Relaxed structures: Fm-3m CdO(100) on P42/mnm SnO2(100)

3 cells of CdO(100) on 2 of SnO2(100), with [011] along [001]; the film is strained by −3.7% and −4.8% in the plane and +5.0% along its normal. The learned potential PET-MAD placed the film on the substrate, for up to three pairs of terminations. DFT then relaxed up to 6 Å on each side of the interface, with the rest of the substrate held and the rest of the film rigid, and the same atoms of each slab alone.

The slab of P42/mnm SnO2(100) alone (32 O and 16 Sn atoms), relaxed in r2SCAN+rVV10:
48
Lattice="3.2048 0 0 0 9.5039 0 0 0 32" pbc="T T F"
O 3.204 1.725 6.626
O 3.204 6.477 6.626
Sn 1.601 2.321 7.661
Sn 1.601 7.073 7.661
O 0 3.425 8.52
O 0 8.177 8.52
O 1.601 0.973 9.178
O 1.601 5.725 9.178
Sn 3.203 0.005 10.062
Sn 3.203 4.757 10.062
O 1.601 3.822 10.97
O 1.601 8.574 10.97
O 0 1.451 11.521
O 0 6.203 11.521
Sn 1.602 2.376 12.434
Sn 1.602 7.128 12.434
O 0 3.3 13.358
O 0 8.052 13.358
O 1.602 0.923 13.887
O 1.602 5.676 13.887
Sn 0 0 14.81
Sn 0 4.752 14.81
O 1.602 3.828 15.734
O 1.602 8.58 15.734
O 0 1.452 16.263
O 0 6.204 16.263
Sn 1.602 2.376 17.186
Sn 1.602 7.128 17.186
O 0 3.3 18.11
O 0 8.052 18.11
O 1.602 0.923 18.639
O 1.602 5.676 18.639
Sn 0 0 19.562
Sn 0 4.752 19.562
O 1.603 3.825 20.474
O 1.603 8.576 20.474
O 0 1.444 21.023
O 0 6.196 21.023
Sn 1.603 2.38 21.931
Sn 1.603 7.132 21.931
O 0 3.351 22.816
O 0 8.103 22.816
O 1.603 1.052 23.474
O 1.603 5.804 23.474
Sn 0 4.692 24.33
Sn 0 9.444 24.33
O 1.603 4.085 25.359
O 1.603 8.837 25.359
